Relaxed structures from a DFT study of C on Si's site near the interface of SiO2 on the polar faces of 4H-SiC

They can include metastable forms and reference structures, such as a clean host or a free molecule. Learned potentials proposed many of the starting structures, and made any amorphous part.

A periodic cell (C92H8O63Si119, charge +1, net moment 1 μB), relaxed in r2SCAN:
282
Lattice="11.0972 0 0 -0.4268 11.089 0 -0.8096 0.6209 25.9901" pbc="T T T"
C 4.059 4.634 0.495
C 4.929 1.635 0.639
C 3.169 7.624 0.617
C 7.959 1.04 0.725
C 0.969 5.299 0.716
C 6.157 6.861 0.689
C 8.275 9.025 0.692
C 2.315 10.558 0.748
C 10.849 0.11 0.755
C 1.884 2.381 0.752
C 10.012 3.049 0.777
C 7.032 3.887 0.766
C 9.182 6.064 0.804
C 0.18 8.287 0.793
C 5.302 9.816 0.771
Si 3.624 2.898 1.221
Si 2.751 5.851 1.153
Si 6.593 2.174 1.334
Si 5.737 5.128 1.276
Si 7.853 7.319 1.336
Si 4.876 8.084 1.315
Si 1.893 8.816 1.326
Si 7.033 10.321 1.252
Si 4.031 11.043 1.346
Si 1.457 0.659 1.366
Si 0.603 3.577 1.371
Si 8.736 4.315 1.377
Si -0.227 6.583 1.422
Si 9.981 9.498 1.364
Si 9.632 1.363 1.483
C 2.747 5.84 3.114
C 6.593 2.15 3.227
C 3.618 2.897 3.156
C 5.728 5.108 3.182
C 7.876 7.316 3.223
C 4.877 8.07 3.204
C 1.901 8.803 3.22
C 7.034 10.312 3.18
C 4.034 11.036 3.229
C 1.467 0.667 3.253
C 9.6 1.386 3.323
C 0.617 3.607 3.256
C 8.734 4.354 3.255
C -0.223 6.57 3.281
C 9.998 9.519 3.252
Si 6.17 0.428 3.845
Si 3.183 1.177 3.843
Si 5.309 3.385 3.829
Si 2.338 4.124 3.808
Si 7.437 5.592 3.838
Si 4.446 6.336 3.799
Si 1.495 7.07 3.836
Si 6.594 8.571 3.812
Si 3.603 9.308 3.84
Si 0.208 1.894 3.91
Si 8.297 2.631 3.879
Si 10.443 4.842 3.881
Si 9.58 7.802 3.875
Si 0.617 10.024 3.866
Si 8.725 10.75 3.886
C 6.17 0.417 5.748
C 5.312 3.38 5.739
C 2.342 4.122 5.731
C 7.44 5.596 5.739
C 4.451 6.337 5.707
C 1.491 7.071 5.742
C 6.593 8.566 5.716
C 3.604 9.305 5.738
C 3.184 1.17 5.755
C 0.199 1.896 5.792
C 8.296 2.632 5.766
C 10.441 4.849 5.766
C 9.583 7.806 5.767
C 0.621 10.028 5.77
C 8.724 10.754 5.777
Si 5.728 5.111 6.342
Si 7.862 7.327 6.346
Si 4.884 8.065 6.31
Si 1.48 0.668 6.395
Si 9.577 1.396 6.382
Si 6.586 2.139 6.371
Si 3.613 2.89 6.378
Si 0.637 3.628 6.376
Si 8.726 4.361 6.366
Si 2.761 5.842 6.363
Si -0.22 6.576 6.366
Si 1.908 8.796 6.37
Si 10.011 9.53 6.392
Si 7.014 10.277 6.379
Si 4.037 11.023 6.372
C 8.727 4.363 8.25
C 5.722 5.118 8.244
C 7.856 7.338 8.239
C 4.886 8.063 8.197
C 1.48 0.671 8.289
C 9.573 1.393 8.261
C 6.58 2.132 8.263
C 3.615 2.88 8.285
C 0.643 3.632 8.261
C 2.762 5.843 8.28
C -0.218 6.584 8.25
C 1.914 8.797 8.278
C 10.016 9.535 8.284
C 7.012 10.277 8.29
C 4.037 11.013 8.288
Si 6.991 3.866 8.84
Si 9.154 6.118 8.832
Si 6.148 6.847 8.831
Si 7.868 0.919 8.918
Si 4.887 1.645 8.94
Si 1.907 2.403 8.923
Si 10.034 3.112 8.853
Si 4.032 4.6 8.912
Si 1.05 5.353 8.91
Si 3.21 7.571 8.854
Si 0.206 8.299 8.902
Si 8.305 9.049 8.902
Si 5.306 9.759 8.865
Si 2.329 10.527 8.912
Si -0.665 11.27 8.908
C 10.039 3.108 10.718
C 6.96 3.893 10.696
C 9.116 6.149 10.687
C 7.843 0.897 10.832
C 1.904 2.414 10.83
C 4.033 4.583 10.821
C 1.073 5.381 10.822
C 5.99 7.001 10.809
C 3.431 7.632 10.835
C 0.249 8.293 10.796
C 8.322 9.054 10.8
C 2.32 10.534 10.801
C -0.669 11.282 10.8
C 4.889 1.597 10.871
C 5.254 9.534 10.853
C 4.894 8.053 10.989
Si 8.717 4.372 11.117
Si 1.465 0.686 11.416
Si 5.719 5.138 11.402
Si -0.264 6.578 11.409
Si 7.833 7.356 11.413
Si 1.967 8.818 11.432
Si 10.046 9.549 11.404
Si 9.575 1.423 11.462
Si 6.594 2.17 11.461
Si 3.6 2.872 11.507
Si 0.609 3.637 11.464
Si 2.822 5.856 11.461
Si 7.011 10.219 11.461
Si 4.008 10.928 11.496
C 8.733 4.351 12.84
C 1.477 0.683 13.269
C 5.808 5.103 13.281
C -0.284 6.541 13.307
C 7.885 7.288 13.312
C 1.899 8.799 13.305
C 10.023 9.563 13.266
C 9.583 1.46 13.436
C 6.619 2.182 13.386
C 0.565 3.635 13.415
C 2.794 5.87 13.359
C 7.017 10.273 13.351
C 4.019 10.975 13.413
C 3.584 2.922 13.463
Si 7.634 5.448 13.821
C 4.924 8.076 13.807
Si 8.353 2.887 13.897
Si 10.193 4.801 13.867
Si 1.426 7.076 13.907
Si 9.604 7.825 13.863
Si 0.62 10.052 13.892
Si 8.74 10.786 13.941
Si 6.167 0.434 13.982
Si 3.161 1.153 13.97
Si 0.228 1.88 14.006
Si 5.348 3.413 13.97
Si 2.247 4.2 14.048
Si 4.543 6.28 13.99
Si 6.695 8.547 14.072
Si 3.527 9.254 14.131
C 8.716 4.414 15.166
H 1.28 7.14 15.355
O 9.588 7.966 15.492
O 0.662 10.219 15.535
O 6.053 0.445 15.594
O 2.962 1.021 15.598
O 5.52 3.593 15.6
O 4.755 6.092 15.609
O 8.779 10.543 15.573
O 0.444 1.668 15.662
O 2.001 4.488 15.66
O 7.066 8.589 15.684
O 3.227 9.004 15.737
Si 1.537 0.543 16.239
Si 8.569 9.04 16.182
H 8.696 4.452 16.253
Si 5.176 4.847 16.569
H 10.411 1.786 17.111
Si 2.394 5.107 17.121
O 2.448 6.724 17.125
Si 6.218 0.772 17.161
Si 3.044 8.237 17.178
O 7.459 1.794 17.312
O 3.861 4.501 17.439
O 6.268 5.227 17.685
O 8.847 8.99 17.744
O 4.891 1.504 17.75
O 4.532 8.189 17.792
O 1.241 11.482 17.833
O 6.06 10.428 17.878
O 10.021 1.538 17.96
O 2.041 9.057 18.143
O 1.48 4.545 18.33
Si 8.611 2.164 18.392
O 8.728 3.786 18.519
Si 5.579 9.074 18.638
O 8.96 6.496 18.704
Si 8.415 8.005 18.956
O 6.801 8.085 19.002
Si 1.462 10.321 18.979
Si 4.55 2.217 19.175
O 2.981 2.578 19.312
Si 5.885 5.034 19.293
O 5.466 3.489 19.489
Si 8.713 5.089 19.489
Si 1.868 3.684 19.669
H 4.844 5.955 19.738
O 0.038 10.059 19.678
O 8.156 1.458 19.777
O 4.856 9.532 19.994
O 0.516 2.981 20.217
O 7.241 5.24 20.151
O 2.503 10.659 20.192
O 4.98 1.135 20.284
O 9.037 8.597 20.31
O 9.816 4.882 20.642
Si 4.06 10.746 20.683
Si 10.075 9.713 20.848
O 2.419 4.657 20.874
Si 8.652 1.184 21.287
Si -0.524 3.61 21.306
O 9.233 11.002 21.341
O 9.496 2.499 21.737
O 1.048 6.713 21.75
O -0.232 9.045 22.094
O 7.332 0.948 22.213
Si 1.644 5.26 22.172
O 4.517 10.657 22.234
O 0.404 4.231 22.505
Si 0.191 7.647 22.758
Si 5.616 11.523 23.071
O 9.962 6.802 23.198
O 2.531 5.524 23.502
O 5.212 1.566 23.837
O 8.828 4.463 24.094
O 1.138 7.916 24.051
O 4.103 3.702 24.214
O 9.767 2.033 24.313
O 5.083 5.988 24.305
O 3.936 8.181 24.261
O 6.68 8.245 24.27
O 2.389 10.118 24.327
O 8.71 10.373 24.327
O 6.162 10.655 24.309
O -0.003 11.234 24.325
O 2.611 1.589 24.363
Si 9.589 5.879 24.462
Si 3.678 5.18 24.594
Si 4.066 2.208 24.743
Si 5.322 7.513 24.807
Si 2.441 8.561 24.756
Si 7.317 9.669 24.826
Si 1.497 11.319 24.892
Si 9.631 11.625 24.877
Si 8.797 3.123 25.035
O 7.444 2.142 25.319
O -0.096 5.659 25.279
O 8.55 6.767 25.348
H 0.992 3.013 25.646
H 6.256 4.495 25.661
H -0.651 8.86 25.687
H 4.46 10.448 25.669

A periodic cell (C92H8O63Si119, charge +1, net moment 1 μB), relaxed in r2SCAN:
282
Lattice="11.0972 0 0 -0.4268 11.089 0 -0.8096 0.6209 25.9901" pbc="T T T"
C 4.064 4.623 0.506
C 3.174 7.613 0.626
C 7.967 1.028 0.736
C 4.934 1.624 0.65
C 0.977 5.289 0.726
C 6.162 6.851 0.699
C 8.281 9.016 0.699
C 10.856 0.1 0.762
C 1.89 2.369 0.761
C 10.02 3.038 0.786
C 7.038 3.876 0.775
C 9.189 6.055 0.812
C 0.188 8.278 0.804
C 5.308 9.805 0.783
C 2.322 10.548 0.76
Si 3.629 2.887 1.233
Si 2.758 5.841 1.167
Si 6.601 2.162 1.343
Si 5.742 5.117 1.287
Si 7.859 7.309 1.345
Si 4.882 8.073 1.327
Si 1.901 8.806 1.34
Si 7.039 10.309 1.266
Si 1.464 0.648 1.378
Si 0.611 3.567 1.382
Si 8.744 4.304 1.384
Si -0.219 6.573 1.431
Si 9.987 9.489 1.373
Si 4.037 11.031 1.36
Si 9.639 1.351 1.494
C 2.756 5.831 3.128
C 6.6 2.136 3.235
C 3.622 2.885 3.167
C 5.734 5.097 3.193
C 7.882 7.306 3.232
C 4.883 8.059 3.217
C 1.91 8.793 3.235
C 7.039 10.299 3.192
C 4.039 11.023 3.244
C 1.473 0.655 3.265
C 9.607 1.374 3.334
C 0.626 3.597 3.267
C 8.742 4.342 3.26
C -0.213 6.559 3.289
C 10.005 9.511 3.262
Si 5.314 3.371 3.835
Si 2.346 4.116 3.824
Si 7.444 5.58 3.845
Si 4.453 6.327 3.816
Si 1.504 7.06 3.85
Si 6.598 8.558 3.828
Si 6.176 0.414 3.858
Si 3.19 1.165 3.857
Si 0.215 1.883 3.921
Si 8.303 2.619 3.885
Si 10.451 4.832 3.888
Si 9.59 7.792 3.881
Si 3.612 9.294 3.862
Si 0.625 10.013 3.881
Si 8.729 10.737 3.9
C 5.317 3.361 5.739
C 2.35 4.119 5.75
C 7.449 5.581 5.74
C 4.461 6.328 5.727
C 6.597 8.551 5.734
C 6.173 0.4 5.76
C 3.19 1.158 5.771
C 0.204 1.887 5.803
C 8.301 2.618 5.771
C 10.449 4.839 5.772
C 1.502 7.063 5.755
C 9.596 7.796 5.766
C 3.615 9.289 5.766
C 0.629 10.016 5.785
C 8.723 10.74 5.793
Si 5.736 5.09 6.343
Si 7.878 7.314 6.345
Si 1.484 0.658 6.406
Si 9.58 1.384 6.389
Si 6.589 2.122 6.372
Si 3.619 2.88 6.387
Si 0.644 3.621 6.385
Si 8.733 4.348 6.366
Si 2.774 5.843 6.392
Si -0.208 6.567 6.368
Si 4.895 8.049 6.356
Si 1.918 8.785 6.396
Si 10.016 9.518 6.4
Si 7.009 10.259 6.405
Si 4.043 11.009 6.396
C 8.736 4.347 8.25
C 5.731 5.084 8.225
C 7.883 7.322 8.22
C 1.478 0.666 8.303
C 9.572 1.38 8.269
C 6.582 2.109 8.261
C 3.618 2.874 8.295
C 0.65 3.628 8.272
C 2.777 5.855 8.319
C -0.2 6.576 8.25
C 4.908 8.037 8.259
C 1.925 8.788 8.307
C 10.017 9.525 8.292
C 6.997 10.255 8.323
C 4.039 10.997 8.313
Si 6.999 3.84 8.829
Si 9.174 6.103 8.819
Si 6.191 6.798 8.844
Si 7.866 0.9 8.921
Si 4.888 1.636 8.94
Si 1.911 2.398 8.93
Si 10.041 3.099 8.856
Si 4.043 4.599 8.919
Si 1.065 5.35 8.92
Si 3.239 7.587 8.948
Si 0.208 8.292 8.904
Si 8.301 9.03 8.903
Si 2.326 10.524 8.924
Si -0.667 11.259 8.913
Si 5.284 9.725 8.951
C 10.05 3.09 10.724
C 6.991 3.817 10.684
C 9.184 6.109 10.673
C 6.305 6.686 10.69
C 7.842 0.882 10.835
C 1.902 2.414 10.841
C 4.041 4.605 10.83
C 1.085 5.375 10.834
C 0.212 8.29 10.802
C 8.293 9.033 10.802
C 2.309 10.537 10.819
C -0.679 11.273 10.811
C 4.881 1.627 10.877
C 3.39 7.671 10.934
C 5.21 9.575 10.931
Si 8.731 4.348 11.108
Si 1.449 0.691 11.428
Si 5.772 5.062 11.386
Si -0.25 6.563 11.415
Si 7.9 7.293 11.387
Si 10.011 9.548 11.415
Si 9.567 1.414 11.468
Si 6.599 2.148 11.468
Si 3.589 2.897 11.517
Si 0.608 3.635 11.472
Si 2.807 5.871 11.491
Si 1.884 8.84 11.456
Si 6.989 10.23 11.466
Si 3.976 11.003 11.517
C 4.609 8.336 11.608
C 8.722 4.347 12.834
C 4.849 8.101 13.148
C 1.456 0.69 13.283
C 5.799 5.096 13.251
C -0.308 6.545 13.314
C 7.874 7.277 13.269
C 1.844 8.816 13.314
C 9.994 9.566 13.285
C 6.999 10.298 13.328
C 9.562 1.459 13.447
C 6.599 2.192 13.401
C 0.548 3.639 13.422
C 2.759 5.872 13.377
C 3.995 11.001 13.417
C 3.566 2.935 13.478
Si 7.615 5.449 13.8
Si 4.527 6.328 13.846
Si 8.336 2.892 13.901
Si 10.173 4.803 13.869
Si 1.391 7.086 13.919
Si 9.563 7.823 13.863
Si 6.628 8.549 13.889
Si 0.584 10.066 13.917
Si 8.704 10.786 13.949
Si 6.152 0.447 13.983
Si 3.136 1.17 13.99
Si 0.203 1.889 14.01
Si 5.328 3.44 13.976
Si 3.511 9.255 14.019
Si 2.224 4.207 14.066
C 8.694 4.425 15.16
H 1.234 7.174 15.362
O 4.823 6.28 15.476
O 9.458 7.941 15.488
O 6.895 8.561 15.534
O 6.039 0.432 15.59
O 2.936 1.043 15.616
O 5.494 3.71 15.593
O 3.39 8.924 15.62
O 0.656 10.231 15.56
O 8.668 10.51 15.572
O 0.409 1.681 15.667
O 1.96 4.512 15.673
Si 8.387 8.997 16.126
H 8.667 4.471 16.246
Si 1.507 0.572 16.252
Si 5.187 5.034 16.487
H 10.386 1.783 17.126
Si 2.377 5.187 17.102
O 2.404 6.805 17.075
Si 3.091 8.275 17.11
Si 6.212 0.73 17.159
O 7.424 1.783 17.317
O 3.882 4.683 17.369
O 6.273 5.386 17.622
O 8.652 8.944 17.689
O 1.619 0.46 17.848
O 4.859 1.405 17.753
O 4.544 8.174 17.792
O 6.093 10.381 17.851
O 9.985 1.521 17.965
O 2.125 9.184 18.031
O 1.502 4.631 18.337
Si 8.578 2.158 18.392
O 8.706 3.781 18.498
O 8.933 6.485 18.692
Si 5.567 9.069 18.658
Si 1.476 10.361 18.947
Si 8.357 7.981 18.951
Si 4.554 2.23 19.123
O 6.746 8.06 19.106
O 2.999 2.648 19.235
Si 5.878 5.066 19.213
O 5.511 3.496 19.291
Si 8.691 5.078 19.477
O 0.068 10.003 19.637
Si 1.886 3.732 19.651
H 4.81 5.925 19.712
O 8.129 1.465 19.784
O 4.819 9.602 19.966
O 7.211 5.233 20.116
O 0.532 3.017 20.18
O 2.49 10.718 20.177
O 4.952 1.218 20.311
O 9.048 8.593 20.259
O 9.789 4.867 20.634
Si 4.045 10.813 20.68
Si 10.091 9.694 20.809
O 2.444 4.663 20.883
Si 8.666 1.171 21.278
Si -0.515 3.608 21.285
O 9.251 10.99 21.29
O 9.532 2.474 21.719
O 1.056 6.708 21.751
O -0.237 9.029 22.07
O 7.357 0.935 22.222
Si 1.654 5.258 22.177
O 4.517 10.693 22.224
O 0.41 4.228 22.486
Si 0.194 7.643 22.755
Si 5.629 11.527 23.077
O 9.971 6.793 23.202
O 2.53 5.518 23.514
O 5.234 1.571 23.853
O 1.14 7.921 24.047
O 8.84 4.454 24.103
O 4.097 3.693 24.223
O 9.777 2.024 24.315
O 5.085 5.977 24.315
O 3.94 8.17 24.269
O 6.685 8.233 24.281
O 2.401 10.11 24.34
O 8.712 10.368 24.332
O 6.161 10.638 24.304
O 0.005 11.221 24.335
O 2.624 1.574 24.37
Si 9.599 5.871 24.47
Si 3.678 5.171 24.607
Si 4.074 2.199 24.755
Si 5.326 7.502 24.818
Si 2.446 8.552 24.764
Si 7.321 9.66 24.832
Si 1.505 11.308 24.904
Si 9.639 11.616 24.884
Si 8.809 3.112 25.045
O 7.46 2.126 25.329
O -0.085 5.654 25.287
O 8.56 6.76 25.356
H 0.998 3.001 25.656
H 6.259 4.483 25.67
H -0.641 8.853 25.699
H 4.466 10.438 25.681

A periodic cell (C92H8O63Si119, charge +1, net moment 1 μB), relaxed in r2SCAN:
282
Lattice="11.0972 0 0 -0.4268 11.089 0 -0.8096 0.6209 25.9901" pbc="T T T"
C 4.056 4.636 0.511
C 3.165 7.626 0.63
C 7.956 1.042 0.744
C 4.928 1.636 0.654
C 0.967 5.302 0.734
C 6.153 6.864 0.705
C 8.271 9.029 0.707
C 10.846 0.113 0.769
C 1.881 2.383 0.767
C 10.009 3.052 0.793
C 7.029 3.891 0.784
C 9.179 6.068 0.82
C 0.177 8.29 0.809
C 5.299 9.817 0.789
C 2.313 10.562 0.763
Si 3.622 2.9 1.238
Si 2.749 5.854 1.173
Si 5.734 5.131 1.296
Si 4.872 8.086 1.334
Si 1.891 8.819 1.343
Si 7.029 10.323 1.274
Si 1.455 0.662 1.383
Si 6.591 2.176 1.353
Si 0.601 3.58 1.388
Si 8.733 4.319 1.394
Si -0.23 6.586 1.44
Si 7.849 7.322 1.353
Si 9.977 9.501 1.381
Si 4.029 11.044 1.364
Si 9.629 1.366 1.5
C 2.744 5.844 3.135
C 6.59 2.154 3.245
C 3.615 2.9 3.173
C 5.724 5.113 3.202
C 7.871 7.32 3.241
C 4.873 8.073 3.223
C 1.899 8.805 3.236
C 7.029 10.314 3.2
C 4.031 11.038 3.246
C 1.463 0.67 3.268
C 9.597 1.39 3.34
C 0.613 3.611 3.272
C 8.73 4.358 3.272
C -0.227 6.573 3.298
C 9.994 9.523 3.269
Si 5.305 3.39 3.847
Si 2.334 4.127 3.828
Si 4.443 6.34 3.824
Si 6.588 8.573 3.837
Si 6.166 0.431 3.865
Si 3.181 1.179 3.859
Si 0.205 1.897 3.926
Si 8.294 2.635 3.896
Si 10.44 4.845 3.898
Si 7.432 5.596 3.859
Si 1.491 7.074 3.855
Si 9.575 7.805 3.893
Si 3.6 9.309 3.863
Si 0.615 10.026 3.883
Si 8.721 10.754 3.906
C 4.448 6.343 5.735
C 6.587 8.568 5.742
C 6.165 0.423 5.766
C 3.182 1.172 5.769
C 0.196 1.899 5.808
C 8.292 2.635 5.784
C 5.308 3.387 5.756
C 2.335 4.128 5.752
C 10.436 4.851 5.784
C 7.436 5.598 5.761
C 1.484 7.075 5.76
C 9.576 7.808 5.783
C 3.6 9.307 5.762
C 0.619 10.029 5.784
C 8.718 10.76 5.797
Si 1.479 0.668 6.405
Si 9.575 1.402 6.401
Si 6.58 2.145 6.386
Si 3.608 2.892 6.388
Si 0.629 3.63 6.396
Si 8.721 4.364 6.382
Si 5.724 5.116 6.372
Si 2.756 5.85 6.389
Si -0.227 6.58 6.381
Si 7.856 7.329 6.375
Si 4.877 8.07 6.354
Si 1.906 8.797 6.397
Si 10.008 9.533 6.402
Si 7.005 10.28 6.402
Si 4.035 11.025 6.397
C 4.877 8.071 8.238
C 1.477 0.671 8.297
C 9.572 1.404 8.287
C 6.577 2.142 8.28
C 3.61 2.882 8.293
C 0.63 3.632 8.29
C 8.722 4.365 8.27
C 5.721 5.123 8.277
C 2.755 5.855 8.298
C -0.229 6.583 8.268
C 7.849 7.336 8.269
C 1.911 8.794 8.3
C 10.014 9.538 8.291
C 6.999 10.281 8.305
C 4.037 11.016 8.307
Si 7.861 0.921 8.921
Si 4.883 1.648 8.947
Si 1.907 2.399 8.926
Si 10.017 3.126 8.889
Si 6.996 3.872 8.862
Si 4.017 4.606 8.91
Si 1.048 5.358 8.919
Si 9.148 6.109 8.853
Si 6.125 6.868 8.898
Si 3.218 7.58 8.938
Si 0.201 8.299 8.91
Si 8.298 9.06 8.896
Si 5.293 9.751 8.942
Si 2.329 10.525 8.922
Si -0.663 11.269 8.91
C 6.977 3.892 10.738
C 9.117 6.124 10.728
C 7.848 0.914 10.829
C 1.909 2.403 10.83
C 10.016 3.125 10.79
C 4.004 4.593 10.818
C 1.057 5.372 10.829
C 6.013 6.979 10.829
C 0.222 8.283 10.808
C 8.31 9.075 10.791
C 2.324 10.527 10.809
C -0.663 11.274 10.801
C 4.892 1.621 10.885
C 3.374 7.624 10.88
C 5.258 9.593 10.882
Si 8.705 4.378 11.237
Si 5.696 5.149 11.326
Si 7.821 7.369 11.329
Si 1.475 0.672 11.415
Si -0.264 6.565 11.428
C 4.887 8.072 11.428
Si 1.945 8.8 11.428
Si 10.036 9.542 11.404
Si 6.984 10.252 11.436
Si 9.578 1.399 11.456
Si 6.602 2.167 11.477
Si 3.601 2.88 11.51
Si 0.629 3.628 11.456
Si 2.788 5.879 11.46
Si 4.023 10.946 11.489
C 8.681 4.392 13.067
C 5.731 5.104 13.21
C 7.869 7.344 13.237
C 4.892 8.065 13.172
C 1.486 0.668 13.27
C -0.29 6.51 13.348
C 1.872 8.798 13.293
C 10.02 9.537 13.277
C 7.01 10.297 13.313
C 9.604 1.407 13.395
C 6.645 2.177 13.426
C 0.607 3.601 13.367
C 2.762 5.867 13.362
C 4.02 10.98 13.402
C 3.604 2.92 13.484
Si 7.441 5.612 13.461
Si 10.305 4.733 13.933
Si 4.505 6.354 13.857
Si 1.418 7.087 13.916
Si 9.59 7.804 13.859
Si 6.598 8.571 13.893
Si 0.623 10.042 13.897
Si 8.726 10.751 13.923
Si 6.16 0.426 13.977
Si 3.168 1.139 13.976
Si 0.238 1.858 13.988
Si 8.421 2.769 13.974
Si 5.368 3.42 13.97
Si 2.257 4.193 14.043
Si 3.561 9.213 13.97
C 9.359 3.802 15.319
H 1.259 7.182 15.36
O 4.821 6.248 15.479
O 9.436 7.903 15.478
O 6.9 8.562 15.531
O 0.679 10.203 15.543
O 6.053 0.418 15.588
O 2.961 1.019 15.604
O 0.431 1.649 15.646
O 5.624 3.737 15.568
O 1.943 4.502 15.646
O 3.415 8.887 15.588
O 8.692 10.493 15.553
Si 8.393 8.989 16.118
Si 1.531 0.543 16.233
H 9.269 3.939 16.391
Si 5.204 5.014 16.486
H 10.384 1.754 17.118
Si 2.392 5.153 17.078
O 2.452 6.769 17.068
Si 3.114 8.255 17.08
Si 6.217 0.723 17.155
O 7.436 1.768 17.316
O 3.887 4.594 17.314
O 6.262 5.388 17.638
O 4.868 1.418 17.737
O 8.667 8.932 17.679
O 1.634 0.435 17.831
O 4.56 8.168 17.78
O 6.094 10.38 17.861
O 9.994 1.517 17.971
O 2.134 9.155 18.004
O 1.52 4.609 18.321
Si 8.581 2.14 18.4
O 8.694 3.766 18.514
O 8.935 6.469 18.69
Si 5.576 9.058 18.656
Si 8.368 7.97 18.944
Si 1.49 10.332 18.927
Si 4.557 2.221 19.119
O 6.759 8.051 19.097
O 3.001 2.63 19.248
Si 5.872 5.061 19.228
O 5.507 3.492 19.306
Si 8.686 5.069 19.486
Si 1.889 3.722 19.648
O 0.081 9.984 19.625
H 4.795 5.915 19.717
O 8.13 1.446 19.788
O 4.834 9.574 19.975
O 7.206 5.235 20.127
O 0.529 3.016 20.173
O 2.505 10.691 20.155
O 4.967 1.193 20.29
O 9.061 8.581 20.25
O 9.783 4.858 20.642
Si 4.055 10.793 20.672
Si -0.994 9.684 20.799
O 2.441 4.66 20.877
Si 8.67 1.155 21.281
Si -0.514 3.599 21.287
O 9.259 10.978 21.281
O 9.537 2.46 21.717
O 1.05 6.7 21.752
O -0.228 9.026 22.065
O 7.36 0.924 22.224
Si 1.653 5.252 22.176
O 4.517 10.689 22.22
O 0.412 4.216 22.486
Si 0.194 7.64 22.757
Si 5.623 11.528 23.077
O 9.966 6.799 23.207
O 2.529 5.514 23.512
O 5.224 1.576 23.842
O 1.141 7.921 24.047
O 8.831 4.465 24.108
O 4.106 3.703 24.231
O 9.762 2.037 24.323
O 5.078 5.991 24.319
O 3.935 8.185 24.274
O 6.678 8.245 24.287
O 2.386 10.12 24.34
O 8.703 10.381 24.338
O 6.151 10.648 24.312
O -0.005 11.24 24.339
O 2.62 1.586 24.373
Si 9.589 5.882 24.477
Si 3.675 5.179 24.611
Si 4.073 2.207 24.757
Si 5.319 7.515 24.825
Si 2.439 8.563 24.768
Si 7.313 9.672 24.841
Si 1.496 11.322 24.908
Si 9.628 11.63 24.892
Si 8.795 3.126 25.052
O 7.444 2.142 25.336
O -0.095 5.667 25.294
O 8.55 6.77 25.362
H 0.99 3.016 25.662
H 6.251 4.499 25.679
H -0.655 8.863 25.704
H 4.459 10.449 25.686
